Relaxed surfaces of LiNb2O5 (Cmcm)

Miller indices refer to the conventional cell with roughly a = 3.9 Å, b = 10.0 Å, c = 10.6 Å. A slab's termination, or an adsorbate's site, needn't be the most stable one. Unless it was free, the lattice is the bulk crystal's, which may come from another functional.

A (110) slab (12 Li, 24 Nb and 60 O atoms), relaxed in r2SCAN with the first 48 atoms held:
96
Lattice="-10.6353 0 0 -5.3176 -10.4271 0 0 0 24.2808" pbc="T T F"
O -9.406 -4.745 6.233
O -4.088 -4.745 6.233
O -9.406 -0.469 6.233
O -4.088 -0.469 6.233
O -13.89 -7.82 6.539
O -8.572 -7.82 6.539
Li -8.337 -2.607 6.823
Li -3.02 -2.607 6.823
Nb -13.356 -9.663 6.917
Nb -8.039 -9.663 6.917
Nb -13.356 -5.978 6.917
Nb -8.039 -5.978 6.917
O -12.373 -4.019 7.103
O -7.055 -4.019 7.103
O -7.055 -1.195 7.103
O -1.737 -1.195 7.103
O -11.526 -9.287 7.257
O -6.208 -9.287 7.257
O -11.526 -6.354 7.257
O -6.208 -6.354 7.257
Li -10.399 -7.82 7.683
Li -5.082 -7.82 7.683
Nb -10.697 -4.492 7.681
Nb -5.379 -4.492 7.681
Nb -10.697 -0.721 7.681
Nb -5.379 -0.721 7.681
O -10.061 -2.607 7.961
O -4.743 -2.607 7.961
O -14.365 -9.702 8.533
O -9.047 -9.702 8.533
O -9.047 -5.939 8.533
O -3.73 -5.939 8.533
O -11.016 -4.747 9.675
O -5.698 -4.747 9.675
O -5.698 -0.466 9.675
O -0.38 -0.466 9.675
Li -9.749 -2.607 10.125
Li -4.432 -2.607 10.125
O -10.131 -7.82 10.347
O -4.813 -7.82 10.347
Nb -14.753 -9.634 10.495
Nb -9.435 -9.634 10.495
Nb -9.435 -6.007 10.495
Nb -4.117 -6.007 10.495
O -8.542 -4.037 10.641
O -3.224 -4.037 10.641
O -8.542 -1.177 10.641
O -3.224 -1.177 10.641
O -7.734 -9.227 11.035
O -13.051 -6.413 11.035
O -13.069 -9.25 11.128
O -7.751 -6.39 11.128
Nb -12.188 -4.45 11.288
Nb -6.863 -4.425 11.288
Nb -6.863 -0.789 11.288
Nb -1.552 -0.764 11.288
O -6.168 -2.607 11.441
O -11.501 -2.607 11.519
Li -11.85 -7.817 11.642
Li -6.532 -7.824 11.643
O -10.604 -9.934 12.128
O -5.267 -9.917 12.095
O -10.584 -5.723 12.095
O -5.286 -5.707 12.128
O -12.613 -4.841 13.195
O -7.287 -4.471 13.231
O -7.287 -0.744 13.231
O -1.978 -0.373 13.195
Li -11.071 -2.607 13.59
O -11.586 -7.806 13.88
O -6.269 -7.835 13.88
Li -5.943 -2.607 13.989
Nb -10.889 -9.696 14.142
Nb -5.699 -9.734 14.122
Nb -11.016 -5.906 14.122
Nb -5.572 -5.945 14.141
O -2.327 -2.607 14.074
O -10.091 -4.05 14.328
O -10.091 -1.164 14.328
O -4.802 -4.057 14.441
O -4.802 -1.157 14.44
O -14.623 -9.295 14.753
O -9.266 -9.252 14.811
O -3.948 -6.388 14.81
O -9.305 -6.346 14.753
Nb -8.305 -4.451 14.817
Nb -2.96 -4.27 14.84
Nb -2.96 -0.945 14.839
Nb -8.306 -0.763 14.816
Li -13.366 -7.888 14.983
Li -8.049 -7.753 14.984
O -7.787 -2.607 15.226
O -12.221 -9.986 15.528
O -6.904 -5.655 15.529
O -6.885 -10.189 15.591
O -12.203 -5.452 15.591
